Relaxed structures from a DFT study of Si substituting for Al at the coincidence interface of RuAl(110) with Ta-terminated WC-type TaN(0001)

They can include metastable forms and reference structures, such as a clean host or a free molecule. Learned potentials proposed many of the starting structures, and made any amorphous part.

A periodic cell (Al71N60Ru72SiTa80), relaxed in r2SCAN with the first 64 atoms held:
284
Lattice="5.9655 8.4365 0 -11.931 8.4365 0 0.6049 -0.4314 24.0188" pbc="T T T"
Ru -0.198 3.877 0.05
Ru 2.674 3.873 0.046
Ru -9.371 7.977 0.029
Ru 2.785 8.096 0.05
Ru 5.657 8.091 0.046
Ru -6.388 12.195 0.029
Ru -3.021 3.96 0.136
Ru -6.536 7.944 0.085
Ru -0.039 8.178 0.136
Ru -3.553 12.163 0.085
Al -7.869 5.762 0.229
Al -4.887 9.981 0.229
Al 1.196 1.733 0.281
Al -4.742 5.963 0.293
Al 4.179 5.951 0.281
Al -1.648 6.105 0.28
Al -1.759 10.181 0.293
Al 1.334 10.323 0.28
Al -1.744 1.773 0.514
Al 1.239 5.992 0.514
Al -7.832 10.123 0.498
Al -4.849 14.341 0.498
N -7.121 5.087 20.329
N -4.138 9.305 20.329
N 0.288 2.91 20.411
N 2.993 4.179 20.408
N -2.124 4.574 20.388
N 0.577 5.854 20.417
N -4.454 6.329 20.361
N -9.497 6.762 20.38
N 3.271 7.128 20.411
N -1.829 7.568 20.38
N -6.803 8.029 20.374
N 5.976 8.397 20.408
N 0.858 8.792 20.388
N -9.223 9.69 20.395
N 3.56 10.072 20.417
N -1.472 10.547 20.361
N -6.514 10.981 20.38
N 1.154 11.786 20.38
N -3.82 12.247 20.374
N -6.24 13.908 20.395
Ta -5.48 4.962 21.841
Ta -7.744 6.663 21.811
Ta -5.074 7.925 21.828
Ta -2.498 9.18 21.841
Ta -4.761 10.881 21.811
Ta -2.091 12.143 21.828
Ta -0.699 1.495 21.908
Ta 2.005 2.802 21.868
Ta -3.192 3.158 21.86
Ta -0.463 4.375 21.855
Ta 2.284 5.713 21.908
Ta -2.798 6.119 21.855
Ta 4.987 7.02 21.868
Ta -0.21 7.376 21.86
Ta -10.173 8.265 21.854
Ta 2.52 8.593 21.855
Ta -7.499 9.578 21.879
Ta 0.185 10.337 21.855
Ta -7.19 12.484 21.854
Ta -4.517 13.796 21.879
Ru -2.602 7.623 24.012
Ru 0.381 11.841 24.012
Al -4.74 3.882 2.291
Ru -6.282 5.934 2.283
Ru -3.243 5.974 2.321
Al -10.756 8.018 2.335
Al -4.776 8.024 2.272
Al -1.759 8.101 2.292
Ru -6.264 10.118 2.337
Ru -3.3 10.152 2.283
Ru -0.261 10.193 2.321
Al -7.774 12.237 2.335
Al -1.794 12.242 2.271
Ru -3.281 14.336 2.336
Ru -0.245 1.74 2.411
Al -1.721 3.864 2.391
Al 1.209 3.88 2.357
Ru -0.289 5.99 2.386
Ru 2.737 5.959 2.411
Al -7.816 8.031 2.365
Al 1.261 8.082 2.392
Al 4.192 8.099 2.358
Ru -9.309 10.164 2.391
Ru 2.693 10.209 2.386
Al -4.835 12.249 2.363
Ru -6.326 14.382 2.391
Al -7.753 5.934 4.448
Al -4.769 5.945 4.435
Ru -9.263 8.046 4.439
Ru -6.252 8.039 4.416
Ru -3.275 8.055 4.419
Al -4.769 10.151 4.45
Al -1.786 10.163 4.434
Ru -6.281 12.264 4.438
Ru -3.272 12.257 4.413
Ru -0.291 12.273 4.414
Al -1.778 1.748 4.514
Al 1.189 1.741 4.539
Ru 2.69 3.845 4.461
Ru -3.271 3.854 4.455
Ru -0.29 3.862 4.483
Al -1.785 5.965 4.504
Al 1.205 5.967 4.513
Al 4.173 5.959 4.538
Ru -0.29 8.073 4.456
Ru 2.693 8.08 4.483
Ru 5.673 8.063 4.462
Al -7.754 10.15 4.463
Al 1.198 10.183 4.505
Al -4.771 14.369 4.463
Al -7.751 8.046 6.498
Al -4.775 8.041 6.547
Al -4.77 12.262 6.491
Al -1.791 12.26 6.53
Ru -0.301 1.754 6.623
Al -4.77 3.832 6.552
Al -1.792 3.858 6.607
Al 1.198 3.856 6.572
Ru -6.273 5.935 6.554
Ru -3.286 5.947 6.592
Ru -0.289 5.964 6.627
Ru 2.683 5.971 6.622
Al -1.791 8.046 6.562
Al -10.727 8.072 6.554
Al 1.192 8.074 6.606
Al 4.18 8.075 6.571
Ru -6.264 10.149 6.567
Ru -3.286 10.142 6.557
Ru -9.222 10.177 6.583
Ru -0.305 10.159 6.591
Ru 2.693 10.184 6.629
Al -7.743 12.288 6.554
Ru -6.239 14.395 6.584
Ru -3.28 14.373 6.565
Al -4.846 5.91 8.628
Ru -9.189 8.056 8.631
Al -1.861 10.137 8.647
Ru -6.206 12.27 8.632
Ru -3.338 12.261 8.63
Al 1.262 1.754 8.663
Ru -0.269 3.877 8.731
Ru 2.696 3.878 8.672
Al -7.767 5.908 8.672
Al -1.8 5.928 8.747
Al 4.246 5.97 8.665
Ru -6.3 8.045 8.688
Ru -3.314 8.006 8.734
Ru -0.327 8.057 8.746
Ru 2.715 8.093 8.729
Ru 5.675 8.098 8.67
Al -4.784 10.135 8.66
Al -7.732 10.196 8.686
Ru -0.304 12.227 8.674
Al -4.75 14.418 8.688
Al -1.767 1.781 8.765
Ru -3.307 3.846 8.752
Al 1.218 5.997 8.762
Al 1.184 10.143 8.751
Si -4.86 8.019 10.502
Al -10.694 8.103 10.53
Al -1.863 12.242 10.517
Al -7.7 12.313 10.531
Al -1.777 3.878 10.749
Al 1.212 8.088 10.746
Al -4.761 12.256 10.747
Al -4.884 3.671 10.788
Al 1.339 3.999 10.769
Al -1.866 7.87 10.802
Al -7.787 8.057 10.756
Al 4.316 8.219 10.769
Ru -0.043 1.863 10.916
Ru -3.589 5.902 10.92
Ru 2.942 6.077 10.916
Ru -0.585 10.075 10.929
Ru -6.386 5.899 10.987
Ru -0.22 5.945 11.041
Ru -3.425 10.019 10.996
Ru -9.144 10.207 10.988
Ru -6.262 10.152 10.977
Ru 2.752 10.171 11.042
Ru -6.161 14.413 10.991
Ru -3.293 14.405 10.978
Ta -5.084 7.907 13.082
Ta -2.129 12.112 13.149
Ta -0.803 1.466 13.212
Ta 1.92 2.693 13.21
Ta -3.091 3.266 13.211
Ta -0.411 4.421 13.207
Ta -5.354 4.974 13.223
Ta 2.18 5.685 13.211
Ta -2.678 6.216 13.202
Ta -7.786 6.585 13.178
Ta 4.904 6.91 13.208
Ta -0.102 7.479 13.215
Ta -10.246 8.252 13.151
Ta 2.573 8.642 13.206
Ta -2.364 9.187 13.225
Ta -7.542 9.561 13.175
Ta 0.3 10.441 13.205
Ta -4.802 10.808 13.192
Ta -7.265 12.469 13.151
Ta -4.562 13.775 13.175
N -7.107 5.079 14.645
N -4.412 6.344 14.642
N -6.828 8.014 14.621
N -4.123 9.295 14.64
N -9.255 9.666 14.646
N -6.548 10.937 14.637
N -3.852 12.23 14.64
N -6.273 13.885 14.647
N -3.566 15.156 14.635
N 0.261 2.88 14.681
N -4.735 3.391 14.708
N 2.963 4.168 14.653
N -2.067 4.627 14.693
N 0.558 5.868 14.686
N 3.244 7.099 14.68
N -1.75 7.606 14.707
N 5.946 8.386 14.652
N 0.916 8.846 14.692
N 3.539 10.087 14.684
N -1.43 10.558 14.655
Ta -5.143 7.88 16.043
Ta -0.706 1.5 16.099
Ta 1.981 2.774 16.088
Ta -3.071 3.216 16.102
Ta -0.399 4.46 16.101
Ta -5.443 4.927 16.083
Ta 2.277 5.719 16.099
Ta -2.761 6.183 16.09
Ta -7.834 6.609 16.06
Ta 4.964 6.992 16.087
Ta -0.087 7.433 16.102
Ta -10.242 8.264 16.062
Ta 2.584 8.679 16.101
Ta -2.46 9.143 16.085
Ta -7.546 9.544 16.065
Ta 0.222 10.401 16.093
Ta -4.853 10.825 16.064
Ta -2.16 12.099 16.054
Ta -7.26 12.482 16.063
Ta -4.564 13.763 16.069
N 0.295 2.909 17.542
N 2.986 4.184 17.533
N -2.084 4.612 17.537
N -7.14 5.061 17.502
N 0.598 5.866 17.544
N -4.457 6.33 17.511
N 3.277 7.128 17.542
N -1.779 7.578 17.531
N -6.836 8.017 17.5
N 5.969 8.403 17.533
N 0.899 8.831 17.538
N -4.159 9.278 17.501
N -9.236 9.675 17.52
N 3.58 10.085 17.543
N -1.474 10.548 17.514
N -6.551 10.955 17.51
N 1.204 11.797 17.531
N -3.855 12.235 17.505
N -6.253 13.894 17.521
N -3.568 15.174 17.509
Ta -7.831 6.616 18.938
Ta -5.145 7.881 18.938
Ta -4.848 10.834 18.939
Ta -2.162 12.099 18.942
Ta -0.701 1.505 18.996
Ta 1.992 2.781 18.976
Ta -3.088 3.194 18.977
Ta -0.405 4.459 18.983
Ta -5.451 4.919 18.952
Ta 2.282 5.723 18.996
Ta -2.78 6.162 18.965
Ta 4.975 6.999 18.976
Ta -0.106 7.412 18.977
Ta -10.228 8.283 18.963
Ta 2.578 8.677 18.983
Ta -2.469 9.137 18.953
Ta -7.534 9.561 18.966
Ta 0.203 10.38 18.966
Ta -7.245 12.501 18.964
Ta -4.551 13.78 18.967

A periodic cell (Al71N60Ru72SiTa80), relaxed in r2SCAN with the first 64 atoms held:
284
Lattice="5.9655 8.4365 0 -11.931 8.4365 0 0.6049 -0.4314 24.0188" pbc="T T T"
Ru -0.198 3.877 0.05
Ru 2.674 3.873 0.046
Ru -9.371 7.977 0.029
Ru 2.785 8.096 0.05
Ru 5.657 8.091 0.046
Ru -6.388 12.195 0.029
Ru -3.021 3.96 0.136
Ru -6.536 7.944 0.085
Ru -0.039 8.178 0.136
Ru -3.553 12.163 0.085
Al -7.869 5.762 0.229
Al -4.887 9.981 0.229
Al 1.196 1.733 0.281
Al -4.742 5.963 0.293
Al 4.179 5.951 0.281
Al -1.648 6.105 0.28
Al -1.759 10.181 0.293
Al 1.334 10.323 0.28
Al -1.744 1.773 0.514
Al 1.239 5.992 0.514
Al -7.832 10.123 0.498
Al -4.849 14.341 0.498
N -7.121 5.087 20.329
N -4.138 9.305 20.329
N 0.288 2.91 20.411
N 2.993 4.179 20.408
N -2.124 4.574 20.388
N 0.577 5.854 20.417
N -4.454 6.329 20.361
N -9.497 6.762 20.38
N 3.271 7.128 20.411
N -1.829 7.568 20.38
N -6.803 8.029 20.374
N 5.976 8.397 20.408
N 0.858 8.792 20.388
N -9.223 9.69 20.395
N 3.56 10.072 20.417
N -1.472 10.547 20.361
N -6.514 10.981 20.38
N 1.154 11.786 20.38
N -3.82 12.247 20.374
N -6.24 13.908 20.395
Ta -5.48 4.962 21.841
Ta -7.744 6.663 21.811
Ta -5.074 7.925 21.828
Ta -2.498 9.18 21.841
Ta -4.761 10.881 21.811
Ta -2.091 12.143 21.828
Ta -0.699 1.495 21.908
Ta 2.005 2.802 21.868
Ta -3.192 3.158 21.86
Ta -0.463 4.375 21.855
Ta 2.284 5.713 21.908
Ta -2.798 6.119 21.855
Ta 4.987 7.02 21.868
Ta -0.21 7.376 21.86
Ta -10.173 8.265 21.854
Ta 2.52 8.593 21.855
Ta -7.499 9.578 21.879
Ta 0.185 10.337 21.855
Ta -7.19 12.484 21.854
Ta -4.517 13.796 21.879
Ru -2.602 7.623 24.012
Ru 0.381 11.841 24.012
Al -4.737 3.882 2.289
Ru -6.279 5.934 2.283
Ru -3.24 5.973 2.32
Al -10.753 8.018 2.335
Al -4.772 8.024 2.269
Al -1.754 8.1 2.289
Ru -6.261 10.118 2.336
Ru -3.296 10.152 2.282
Ru -0.257 10.192 2.321
Al -7.77 12.236 2.335
Al -1.79 12.242 2.27
Ru -3.278 14.336 2.336
Ru -0.242 1.74 2.411
Al -1.717 3.863 2.391
Al 1.213 3.88 2.358
Ru -0.286 5.99 2.387
Ru 2.741 5.958 2.411
Al -7.815 8.031 2.364
Al 1.267 8.081 2.392
Al 4.197 8.098 2.359
Ru -9.306 10.164 2.391
Ru 2.697 10.208 2.386
Al -4.831 12.249 2.363
Ru -6.323 14.382 2.392
Al -7.744 5.934 4.447
Al -4.761 5.944 4.433
Ru -9.258 8.046 4.44
Ru -6.246 8.039 4.411
Ru -3.265 8.054 4.413
Al -4.761 10.152 4.448
Al -1.779 10.163 4.433
Ru -6.274 12.265 4.438
Ru -3.264 12.258 4.412
Ru -0.283 12.272 4.413
Al -1.771 1.745 4.513
Al 1.196 1.74 4.539
Ru 2.698 3.843 4.462
Ru -3.264 3.852 4.454
Ru -0.283 3.86 4.483
Al -1.777 5.962 4.505
Al 1.213 5.964 4.516
Al 4.178 5.958 4.539
Ru -0.281 8.07 4.454
Ru 2.701 8.078 4.485
Ru 5.681 8.061 4.465
Al -7.746 10.15 4.462
Al 1.206 10.18 4.505
Al -4.764 14.369 4.463
Al -7.743 8.048 6.491
Al -4.76 8.042 6.526
Al -4.762 12.269 6.49
Al -1.779 12.262 6.529
Ru -0.293 1.744 6.622
Al -4.76 3.825 6.553
Al -1.781 3.849 6.607
Al 1.208 3.851 6.571
Ru -6.257 5.93 6.552
Ru -3.277 5.937 6.59
Ru -0.28 5.956 6.629
Ru 2.693 5.968 6.626
Al -1.776 8.044 6.551
Al -10.716 8.072 6.569
Al 1.2 8.069 6.607
Al 4.197 8.071 6.58
Ru -3.275 10.15 6.554
Ru -9.208 10.172 6.582
Ru -6.249 10.156 6.564
Ru -0.296 10.157 6.59
Ru 2.703 10.175 6.628
Al -7.732 12.289 6.556
Ru -6.231 14.401 6.585
Ru -3.266 14.379 6.565
Al 1.275 1.765 8.643
Al -4.829 5.917 8.646
Ru -6.308 8.046 8.621
Al -1.849 10.139 8.647
Ru -6.195 12.277 8.637
Ru -3.328 12.269 8.625
Ru -3.293 3.827 8.748
Ru -0.256 3.862 8.732
Ru 2.707 3.876 8.674
Al -7.752 5.907 8.67
Al 4.263 5.975 8.668
Ru -3.27 8.005 8.669
Ru -0.312 8.049 8.746
Ru -9.191 8.057 8.678
Ru 2.733 8.085 8.729
Ru 5.722 8.096 8.732
Al -4.771 10.125 8.674
Al 1.194 10.133 8.749
Al -7.718 10.2 8.685
Ru -0.292 12.223 8.673
Al -4.737 14.408 8.671
Al -1.75 1.767 8.764
Al -1.788 5.913 8.752
Al 1.228 5.989 8.768
Al -4.829 8.013 10.512
Si -10.642 8.11 10.503
Al -1.86 12.237 10.514
Al -7.695 12.318 10.535
Al -1.751 3.846 10.748
Al 1.224 8.073 10.745
Al -4.749 12.301 10.749
Al -4.882 3.647 10.788
Al 1.332 3.973 10.765
Al -1.897 7.865 10.788
Al -7.678 8.062 10.75
Al 4.293 8.208 10.782
Ru -0.006 1.785 10.911
Ru -3.55 5.834 10.93
Ru 2.956 6.057 10.918
Ru -0.569 10.057 10.928
Ru -6.381 5.854 10.986
Ru -0.218 5.937 11.046
Ru -3.396 10.084 10.988
Ru -9.145 10.158 10.981
Ru -6.258 10.215 10.98
Ru 2.766 10.164 11.045
Ru -6.13 14.487 10.998
Ru -3.289 14.472 10.98
Ta -5.116 7.895 13.147
Ta -10.269 8.242 13.091
Ta -2.134 12.116 13.149
Ta -0.817 1.473 13.204
Ta 1.925 2.688 13.208
Ta -3.096 3.27 13.212
Ta -0.411 4.425 13.208
Ta -5.36 4.971 13.221
Ta 2.174 5.68 13.21
Ta -2.689 6.227 13.208
Ta -7.793 6.589 13.18
Ta 4.887 6.907 13.216
Ta -0.11 7.484 13.211
Ta 2.563 8.643 13.21
Ta -2.377 9.189 13.22
Ta -7.546 9.56 13.174
Ta 0.294 10.443 13.208
Ta -4.804 10.809 13.179
Ta -7.263 12.473 13.153
Ta -4.558 13.774 13.189
N -7.112 5.08 14.647
N -6.84 8.014 14.635
N 5.938 8.385 14.636
N -4.129 9.298 14.646
N -9.261 9.665 14.637
N -6.552 10.938 14.636
N -3.855 12.233 14.641
N -3.574 15.158 14.629
N 0.258 2.88 14.675
N -4.738 3.39 14.71
N 2.959 4.167 14.652
N -2.071 4.63 14.691
N 0.553 5.869 14.684
N -4.418 6.341 14.654
N 3.237 7.1 14.683
N -1.755 7.609 14.71
N 0.91 8.847 14.694
N 3.533 10.088 14.685
N -1.436 10.559 14.654
N -6.276 13.885 14.65
Ta -0.709 1.5 16.094
Ta 1.977 2.773 16.084
Ta -3.074 3.216 16.102
Ta -0.402 4.46 16.1
Ta -5.447 4.927 16.086
Ta 2.273 5.718 16.099
Ta -2.764 6.183 16.093
Ta -7.84 6.61 16.062
Ta 4.96 6.993 16.087
Ta -0.091 7.434 16.102
Ta -5.147 7.881 16.054
Ta -10.247 8.265 16.051
Ta 2.58 8.679 16.102
Ta -2.463 9.145 16.086
Ta -7.552 9.545 16.066
Ta 0.219 10.401 16.094
Ta -4.857 10.827 16.064
Ta -2.163 12.1 16.055
Ta -7.263 12.482 16.063
Ta -4.568 13.765 16.07
N 0.292 2.909 17.54
N 2.983 4.184 17.532
N -2.086 4.613 17.538
N -7.144 5.062 17.503
N 0.595 5.867 17.543
N -4.459 6.33 17.514
N 3.274 7.128 17.542
N -1.781 7.579 17.531
N -6.841 8.018 17.504
N 5.967 8.403 17.528
N 0.897 8.831 17.538
N -4.161 9.28 17.503
N -9.24 9.675 17.517
N 3.578 10.085 17.542
N -1.476 10.548 17.515
N -6.554 10.955 17.51
N 1.201 11.798 17.531
N -3.857 12.236 17.506
N -6.256 13.895 17.522
N -3.572 15.176 17.507
Ta -7.833 6.616 18.938
Ta -5.146 7.881 18.942
Ta -4.85 10.834 18.939
Ta -2.163 12.1 18.942
Ta -0.702 1.505 18.994
Ta 1.991 2.781 18.974
Ta -3.089 3.194 18.977
Ta -0.406 4.459 18.982
Ta -5.452 4.919 18.953
Ta 2.281 5.723 18.996
Ta -2.781 6.162 18.966
Ta 4.974 7 18.975
Ta -0.107 7.412 18.977
Ta -10.23 8.283 18.96
Ta 2.576 8.678 18.983
Ta -2.47 9.137 18.953
Ta -7.536 9.562 18.966
Ta 0.202 10.381 18.966
Ta -7.247 12.501 18.964
Ta -4.553 13.78 18.967

A periodic cell (Al71N60Ru72SiTa80), relaxed in r2SCAN with the first 64 atoms held:
284
Lattice="5.9655 8.4365 0 -11.931 8.4365 0 0.6049 -0.4314 24.0188" pbc="T T T"
Ru -0.198 3.877 0.05
Ru 2.674 3.873 0.046
Ru -9.371 7.977 0.029
Ru 2.785 8.096 0.05
Ru 5.657 8.091 0.046
Ru -6.388 12.195 0.029
Ru -3.021 3.96 0.136
Ru -6.536 7.944 0.085
Ru -0.039 8.178 0.136
Ru -3.553 12.163 0.085
Al -7.869 5.762 0.229
Al -4.887 9.981 0.229
Al 1.196 1.733 0.281
Al -4.742 5.963 0.293
Al 4.179 5.951 0.281
Al -1.648 6.105 0.28
Al -1.759 10.181 0.293
Al 1.334 10.323 0.28
Al -1.744 1.773 0.514
Al 1.239 5.992 0.514
Al -7.832 10.123 0.498
Al -4.849 14.341 0.498
N -7.121 5.087 20.329
N -4.138 9.305 20.329
N 0.288 2.91 20.411
N 2.993 4.179 20.408
N -2.124 4.574 20.388
N 0.577 5.854 20.417
N -4.454 6.329 20.361
N -9.497 6.762 20.38
N 3.271 7.128 20.411
N -1.829 7.568 20.38
N -6.803 8.029 20.374
N 5.976 8.397 20.408
N 0.858 8.792 20.388
N -9.223 9.69 20.395
N 3.56 10.072 20.417
N -1.472 10.547 20.361
N -6.514 10.981 20.38
N 1.154 11.786 20.38
N -3.82 12.247 20.374
N -6.24 13.908 20.395
Ta -5.48 4.962 21.841
Ta -7.744 6.663 21.811
Ta -5.074 7.925 21.828
Ta -2.498 9.18 21.841
Ta -4.761 10.881 21.811
Ta -2.091 12.143 21.828
Ta -0.699 1.495 21.908
Ta 2.005 2.802 21.868
Ta -3.192 3.158 21.86
Ta -0.463 4.375 21.855
Ta 2.284 5.713 21.908
Ta -2.798 6.119 21.855
Ta 4.987 7.02 21.868
Ta -0.21 7.376 21.86
Ta -10.173 8.265 21.854
Ta 2.52 8.593 21.855
Ta -7.499 9.578 21.879
Ta 0.185 10.337 21.855
Ta -7.19 12.484 21.854
Ta -4.517 13.796 21.879
Ru -2.602 7.623 24.012
Ru 0.381 11.841 24.012
Al -4.74 3.882 2.29
Ru -6.283 5.934 2.283
Ru -3.243 5.974 2.32
Al -10.754 8.017 2.338
Al -4.778 8.023 2.272
Al -1.758 8.101 2.29
Ru -6.264 10.117 2.337
Ru -3.3 10.151 2.283
Ru -0.26 10.192 2.32
Al -7.773 12.236 2.335
Al -1.793 12.241 2.27
Ru -3.28 14.336 2.337
Ru -0.244 1.738 2.411
Al -1.72 3.863 2.39
Al 1.211 3.879 2.357
Ru -0.289 5.989 2.385
Ru 2.738 5.957 2.41
Al -7.817 8.031 2.365
Al 1.263 8.081 2.39
Al 4.194 8.097 2.358
Ru -9.308 10.163 2.391
Ru 2.694 10.207 2.385
Al -4.834 12.249 2.363
Ru -6.325 14.381 2.391
Al -4.768 5.945 4.432
Ru -9.26 8.045 4.444
Ru -6.255 8.038 4.419
Ru -3.273 8.054 4.414
Al -4.767 10.15 4.449
Al -1.784 10.163 4.433
Ru -6.28 12.262 4.438
Ru -3.27 12.257 4.413
Ru -0.289 12.273 4.413
Al -1.777 1.745 4.512
Al 1.19 1.738 4.538
Ru 2.692 3.842 4.461
Ru -3.269 3.853 4.452
Ru -0.289 3.859 4.48
Al -7.75 5.933 4.45
Al -1.783 5.963 4.503
Al 1.207 5.963 4.513
Al 4.173 5.956 4.539
Ru -0.287 8.071 4.452
Ru 2.694 8.077 4.481
Ru 5.676 8.06 4.463
Al -7.753 10.149 4.465
Al 1.199 10.181 4.503
Al -4.77 14.368 4.463
Al -4.767 3.83 6.549
Al -7.753 8.045 6.52
Al -4.774 8.042 6.537
Al -1.782 8.047 6.549
Al -4.771 12.263 6.494
Al -1.787 12.262 6.528
Ru -0.301 1.746 6.621
Al 1.198 3.849 6.567
Al -1.789 3.852 6.603
Ru -6.264 5.935 6.555
Ru -3.285 5.941 6.588
Ru -0.286 5.959 6.625
Ru 2.683 5.964 6.623
Al -10.72 8.068 6.563
Al 1.193 8.07 6.604
Al 4.179 8.068 6.568
Ru -6.258 10.147 6.567
Ru -3.283 10.148 6.555
Ru -9.223 10.17 6.584
Ru -0.301 10.16 6.59
Ru 2.694 10.178 6.625
Al -7.74 12.284 6.555
Ru -6.239 14.393 6.585
Ru -3.279 14.376 6.566
Al -7.764 5.893 8.649
Al -4.836 5.926 8.646
Al -1.854 10.144 8.648
Ru -6.206 12.267 8.639
Ru -3.337 12.264 8.63
Al 1.261 1.74 8.662
Ru -3.305 3.834 8.741
Ru -0.264 3.868 8.724
Ru 2.691 3.868 8.671
Al -1.795 5.917 8.747
Al 4.245 5.958 8.665
Ru -6.334 8.043 8.69
Ru -3.278 8.007 8.667
Ru -9.178 8.053 8.697
Ru -0.321 8.053 8.744
Ru 2.717 8.086 8.726
Ru 5.673 8.09 8.667
Al -4.779 10.118 8.672
Al 1.186 10.136 8.749
Al -7.731 10.206 8.665
Ru -0.296 12.23 8.672
Al -4.749 14.417 8.687
Al -1.766 1.775 8.762
Al 1.218 5.992 8.764
Al -4.801 8.015 10.528
Al -7.717 12.283 10.537
Al -1.855 12.259 10.517
Al -10.742 8.09 10.552
Al -1.768 3.86 10.739
Si -7.739 8.056 10.713
Al 1.215 8.079 10.743
Al -4.756 12.272 10.745
Al -4.891 3.655 10.787
Al 1.337 3.992 10.767
Al -1.899 7.869 10.787
Al 4.308 8.211 10.767
Ru -0.037 1.865 10.918
Ru -3.557 5.831 10.933
Ru 2.943 6.064 10.913
Ru -0.577 10.067 10.928
Ru -6.398 5.929 10.971
Ru -0.229 5.944 11.041
Ru -9.132 10.118 10.974
Ru -6.278 10.142 10.967
Ru -3.401 10.093 10.988
Ru 2.756 10.164 11.041
Ru -6.164 14.39 10.989
Ru -3.271 14.474 10.974
Ta -0.804 1.469 13.211
Ta 1.929 2.687 13.204
Ta -3.094 3.268 13.208
Ta -0.409 4.421 13.203
Ta -5.358 4.98 13.218
Ta 2.181 5.682 13.21
Ta -2.68 6.225 13.21
Ta -7.787 6.605 13.169
Ta 4.904 6.908 13.207
Ta -0.106 7.483 13.21
Ta -5.09 7.894 13.155
Ta -10.255 8.251 13.161
Ta 2.571 8.642 13.205
Ta -2.369 9.191 13.222
Ta -7.546 9.542 13.163
Ta 0.298 10.446 13.205
Ta -4.804 10.803 13.181
Ta -2.132 12.121 13.15
Ta -7.263 12.464 13.155
Ta -4.561 13.778 13.175
N -7.109 5.087 14.641
N -6.832 8.014 14.633
N -4.123 9.3 14.649
N -9.256 9.665 14.645
N -6.551 10.933 14.633
N -3.853 12.232 14.636
N -6.273 13.883 14.645
N -3.568 15.157 14.637
N 0.263 2.88 14.676
N -4.735 3.394 14.705
N 2.963 4.167 14.651
N -2.067 4.629 14.69
N 0.557 5.869 14.682
N -4.412 6.34 14.656
N 3.244 7.099 14.678
N -1.749 7.61 14.71
N 5.946 8.387 14.653
N 0.915 8.848 14.69
N 3.538 10.088 14.682
N -1.432 10.561 14.652
Ta -0.706 1.501 16.098
Ta 1.981 2.774 16.085
Ta -3.071 3.217 16.1
Ta -0.398 4.461 16.099
Ta -5.444 4.927 16.083
Ta 2.277 5.719 16.098
Ta -2.76 6.183 16.094
Ta -7.836 6.609 16.061
Ta 4.963 6.992 16.087
Ta -0.087 7.435 16.101
Ta -5.143 7.881 16.055
Ta -10.243 8.264 16.064
Ta 2.584 8.679 16.099
Ta -2.459 9.145 16.086
Ta -7.547 9.545 16.066
Ta 0.222 10.403 16.092
Ta -4.854 10.827 16.063
Ta -2.161 12.101 16.053
Ta -7.26 12.481 16.062
Ta -4.565 13.763 16.068
N 0.295 2.91 17.54
N 2.986 4.184 17.532
N -2.083 4.613 17.537
N -7.141 5.062 17.502
N 0.597 5.867 17.542
N -4.457 6.33 17.514
N 3.277 7.128 17.541
N -1.779 7.579 17.531
N -6.839 8.018 17.503
N 5.968 8.403 17.532
N 0.899 8.832 17.537
N -4.158 9.28 17.503
N -9.236 9.676 17.52
N 3.58 10.086 17.542
N -1.474 10.549 17.514
N -6.552 10.955 17.509
N 1.203 11.798 17.53
N -3.856 12.236 17.504
N -6.254 13.894 17.52
N -3.569 15.174 17.51
Ta -7.831 6.616 18.939
Ta -5.145 7.881 18.942
Ta -4.848 10.834 18.939
Ta -2.162 12.1 18.942
Ta -0.701 1.505 18.996
Ta 1.992 2.781 18.975
Ta -3.088 3.194 18.977
Ta -0.405 4.459 18.982
Ta -5.451 4.919 18.953
Ta 2.282 5.723 18.996
Ta -2.779 6.162 18.966
Ta 4.975 6.999 18.976
Ta -0.105 7.412 18.977
Ta -10.229 8.283 18.964
Ta 2.577 8.678 18.982
Ta -2.468 9.138 18.953
Ta -7.534 9.562 18.967
Ta 0.203 10.381 18.966
Ta -7.246 12.501 18.963
Ta -4.552 13.78 18.967
